Relaxed structures: Fm-3m K2PtCl6(100) on Pna21 BeSiN2(010)

1 cell of K2PtCl6(100) on 2 of BeSiN2(010), with [01-1] along [101]; the film is strained by +2.9% and −3.3% in the plane and +0.7% along its normal. The learned potential PET-MAD placed the film on the substrate, for up to three pairs of terminations. DFT then relaxed up to 6 Å on each side of the interface, with the rest of the substrate held and the rest of the film rigid, and the same atoms of each slab alone.

The interface (24 Be, 24 Cl, 8 K, 48 N, 4 Pt and 24 Si atoms), relaxed in r2SCAN+rVV10:
132
Lattice="4.6722 4.9695 0 -4.6722 4.9695 0 0 0 50.4" pbc="T T F"
N -1.684 2.101 6.687
N -1.684 7.07 6.687
N -4.053 5.425 6.751
N 0.619 5.425 6.751
Be -0.122 1.942 6.895
Si -2.417 5.641 6.94
Si 2.255 5.641 6.94
Be -0.122 6.911 6.895
Be -2.321 2.931 8.041
Be 2.351 2.931 8.041
N 0.571 2.904 8.132
Si 0.01 4.538 8.094
N -1.736 4.565 8.083
N 2.936 4.565 8.083
N 0.571 7.874 8.132
Si 0.01 9.508 8.094
N -4.112 5.381 9.541
N 0.56 5.381 9.541
N -1.741 2.089 9.579
Si 0.004 2.058 9.566
Be -2.338 5.383 9.6
Be 2.334 5.383 9.6
Si 0.004 7.027 9.566
N -1.741 7.059 9.579
Si -2.333 2.907 10.987
N 0.593 2.878 10.973
Si 2.339 2.907 10.987
N -1.772 4.547 11.005
N 2.9 4.547 11.005
Be 0.001 4.559 10.988
N 0.593 7.847 10.973
Be 0.002 9.529 10.988
N -1.772 2.062 12.403
Be 0.001 2.075 12.42
N -4.082 5.363 12.438
Si -2.333 5.391 12.421
N 0.59 5.363 12.438
Si 2.339 5.391 12.421
N -1.772 7.032 12.403
Be 0.002 7.044 12.42
N -1.746 4.576 13.839
N 2.926 4.576 13.839
Be -2.335 2.895 13.858
N 0.564 2.907 13.874
Be 2.338 2.895 13.858
Si 0.003 4.548 13.857
N 0.564 7.876 13.874
Si 0.003 9.517 13.857
N -1.746 2.091 15.308
Si 0.003 2.063 15.291
N -4.108 5.392 15.273
Be -2.335 5.38 15.29
N 0.564 5.392 15.273
Be 2.338 5.38 15.29
Si 0.003 7.032 15.291
N -1.746 7.06 15.308
Si -2.333 2.907 16.726
N 0.59 2.878 16.709
Si 2.339 2.907 16.726
N -1.772 4.547 16.744
N 2.9 4.547 16.744
Be 0.001 4.559 16.727
N 0.59 7.848 16.709
Be 0.002 9.529 16.727
N -1.773 2.061 18.142
Be 0.003 2.075 18.16
N -4.08 5.365 18.164
Si -2.331 5.393 18.162
N 0.588 5.364 18.176
Si 2.337 5.388 18.162
N -1.774 7.034 18.151
Be -0.004 7.04 18.16
Be -2.343 2.894 19.558
N 0.559 2.899 19.61
Be 2.329 2.905 19.604
Si 0.002 4.544 19.59
N -1.748 4.575 19.578
N 2.924 4.572 19.572
N 0.549 7.862 19.611
Si -0.003 9.513 19.566
N -4.1 5.395 20.995
N 0.564 5.386 21.028
N -1.736 2.069 21.055
Si 0.021 2.067 21.064
Be -2.327 5.419 21.106
Be 2.343 5.386 21.12
Si -0.011 7.013 21.062
N -1.754 7.052 21.126
Be -0.169 9.383 22.134
Si -2.416 3.139 22.19
Be -0.12 4.421 22.278
N 0.6 2.932 22.422
Si 2.277 3.088 22.418
N 0.618 7.925 22.388
N -1.701 4.57 22.485
N 2.977 4.584 22.468
Cl -1.748 6.941 24.378
K -4.182 4.91 24.806
Cl 2.466 4.876 26.368
Cl 0.247 2.497 26.48
Pt -2.107 7.544 26.662
Cl 0.209 7.639 26.916
Cl -2.046 5.236 27.044
Cl 2.367 2.878 28.944
K 0.264 5.236 29.135
Cl -2.026 2.601 29.246
K -4.474 5.15 29.154
Pt -2.064 2.623 31.57
Cl 0.257 2.551 31.572
Cl -1.994 4.955 31.569
Cl 2.545 5.261 31.568
Cl 0.287 7.66 31.569
Cl -2.065 2.623 33.898
K -4.402 5.107 33.996
K 0.27 5.108 34.011
Cl -2.062 7.594 34.109
Cl 0.287 2.69 36.435
Cl 2.678 4.955 36.436
Cl -2.127 5.261 36.435
Cl 0.257 7.52 36.438
Pt -2.064 7.593 36.436
K 0.268 5.103 38.823
Cl -2.068 7.591 38.769
K -4.404 5.106 38.912
Cl -2.055 2.623 39.031
Cl 0.269 2.692 41.341
Cl -2.152 4.957 41.318
Cl 2.697 5.262 41.317
Cl 0.278 7.516 41.319
Pt -2.062 2.625 41.357
K 0.268 5.115 43.248
Cl -2.078 2.625 43.71

The strained slab of Fm-3m K2PtCl6(100) alone (24 Cl, 8 K and 4 Pt atoms), relaxed in r2SCAN+rVV10:
36
Lattice="4.6722 4.9695 0 -4.6722 4.9695 0 0 0 33.6" pbc="T T F"
Cl -2.091 7.579 7.111
K -4.416 5.107 7.563
Cl 0.262 2.532 9.498
Cl 2.495 4.944 9.486
Cl -1.991 5.257 9.498
Pt -2.083 7.585 9.453
Cl 0.243 7.67 9.482
Cl -2.076 7.592 11.78
K 0.255 5.098 11.892
Cl -2.083 2.615 12.041
K -4.418 5.099 11.962
Cl 0.238 2.543 14.369
Pt -2.082 2.615 14.367
Cl -2.013 4.947 14.366
Cl 2.527 5.253 14.365
Cl 0.269 7.652 14.366
Cl -2.083 2.615 16.695
K -4.421 5.099 16.793
K 0.252 5.1 16.808
Cl -2.081 7.586 16.907
Cl 0.269 2.682 19.233
Cl 2.66 4.947 19.233
Cl -2.145 5.253 19.232
Cl 0.238 7.512 19.235
Pt -2.082 7.585 19.234
K 0.249 5.095 21.62
Cl -2.087 7.583 21.566
K -4.422 5.098 21.709
Cl -2.073 2.615 21.828
Cl 0.251 2.684 24.138
Cl -2.171 4.949 24.115
Cl 2.678 5.254 24.114
Cl 0.26 7.508 24.116
Pt -2.08 2.617 24.154
K 0.25 5.107 26.045
Cl -2.096 2.617 26.507

The interface (24 Be, 24 Cl, 8 K, 48 N, 4 Pt and 24 Si atoms), relaxed in r2SCAN+rVV10:
132
Lattice="4.6722 4.9695 0 -4.6722 4.9695 0 0 0 50.4" pbc="T T F"
N 0.585 2.895 6.698
N 0.585 7.865 6.698
N -1.701 4.52 6.764
N 2.971 4.52 6.764
Si -2.487 3.055 6.926
Si 2.185 3.055 6.926
Be -0.096 4.339 6.92
Be -0.096 9.309 6.92
Be 0.004 2.042 8.037
Be 0.004 7.011 8.037
N -1.753 2.042 8.086
N -4.078 5.344 8.138
N 0.595 5.344 8.138
Si -2.332 5.393 8.11
Si 2.341 5.393 8.11
N -1.753 7.012 8.086
Be -2.342 2.905 9.611
N 0.569 2.905 9.59
Be 2.33 2.905 9.611
Si 0.003 4.543 9.58
N -1.748 4.585 9.555
N 2.925 4.585 9.555
N 0.569 7.874 9.59
Si 0.003 9.512 9.58
N -1.746 2.091 11.014
Si 0.003 2.063 10.997
N -4.108 5.394 10.983
Be -2.335 5.38 10.995
N 0.564 5.394 10.983
Be 2.338 5.38 10.995
Si 0.003 7.032 10.997
N -1.746 7.06 11.014
Si -2.333 2.907 12.432
N 0.59 2.878 12.415
Si 2.339 2.907 12.432
N -1.772 4.547 12.45
N 2.9 4.547 12.45
Be 0.001 4.559 12.433
N 0.59 7.848 12.415
Be 0.002 9.529 12.433
N -1.772 2.062 13.848
N -1.772 7.032 13.848
Be 0.001 2.075 13.865
N -4.082 5.363 13.883
Si -2.333 5.391 13.866
N 0.59 5.363 13.883
Si 2.339 5.391 13.866
Be 0.002 7.044 13.865
Be -2.335 2.895 15.302
N 0.564 2.907 15.319
Be 2.338 2.895 15.302
Si 0.003 4.548 15.301
N -1.746 4.576 15.284
N 2.926 4.576 15.284
N 0.564 7.876 15.319
Si 0.003 9.517 15.301
Si 0.003 2.063 16.735
N -4.108 5.392 16.718
Be -2.335 5.38 16.734
N 0.564 5.392 16.718
Be 2.338 5.38 16.734
Si 0.003 7.032 16.735
N -1.746 2.091 16.753
N -1.746 7.06 16.753
Si -2.33 2.904 18.174
N 0.587 2.879 18.162
Si 2.337 2.91 18.173
N -1.77 4.545 18.173
N 2.901 4.549 18.185
Be 0.003 4.555 18.172
N 0.591 7.848 18.155
Be -0.002 9.53 18.173
N -1.77 2.068 19.586
Be -0.006 2.067 19.613
N -4.089 5.363 19.613
Si -2.337 5.396 19.571
N 0.586 5.352 19.619
Si 2.34 5.398 19.598
N -1.772 7.036 19.581
Be -0.008 7.036 19.567
N -1.748 4.593 21.012
N 2.922 4.598 21.042
Be -2.322 2.917 21.138
N 0.568 2.921 21.142
Be 2.321 2.951 21.149
Si 0.004 4.542 21.069
N 0.586 7.918 21.069
Si 0 9.546 21.074
Be -2.464 5.642 22.125
Si -0.131 6.909 22.229
Be 2.242 5.62 22.267
N -4.039 5.426 22.423
N 0.618 5.431 22.424
Si -0.127 1.977 22.451
N -1.77 2.09 22.498
N -1.734 7.034 22.465
Cl 0.71 2.91 24.383
K -1.837 4.861 24.743
Cl -4.538 4.976 26.319
Cl -2.071 2.39 26.48
Pt 0.249 2.305 26.653
Cl -2.108 7.146 26.916
Cl 0.311 4.61 27.042
Cl 0.038 1.978 28.923
K 2.618 4.588 29.127
K -2.113 4.688 29.149
Cl 0.333 7.244 29.232
Cl -2.054 2.317 31.555
Cl 0.36 4.888 31.554
Cl -2.023 7.147 31.558
Pt 0.297 7.22 31.556
Cl 0.228 9.552 31.555
Cl 0.298 7.22 33.884
K -2.037 4.734 33.982
K 2.635 4.735 33.997
Cl 0.296 2.251 34.096
Cl -2.023 2.178 36.424
Pt 0.297 2.25 36.423
Cl 0.228 4.582 36.422
Cl -4.312 4.888 36.421
Cl -2.054 7.287 36.422
Cl 0.302 2.249 38.755
K 2.638 4.73 38.809
K -2.035 4.733 38.898
Cl 0.288 7.22 39.017
Cl -4.286 4.584 41.304
Cl 0.209 4.889 41.303
Cl 2.627 7.143 41.305
Pt 0.295 7.221 41.343
Cl -2.036 7.289 41.327
K 2.637 4.742 43.234
Cl 0.311 7.221 43.696
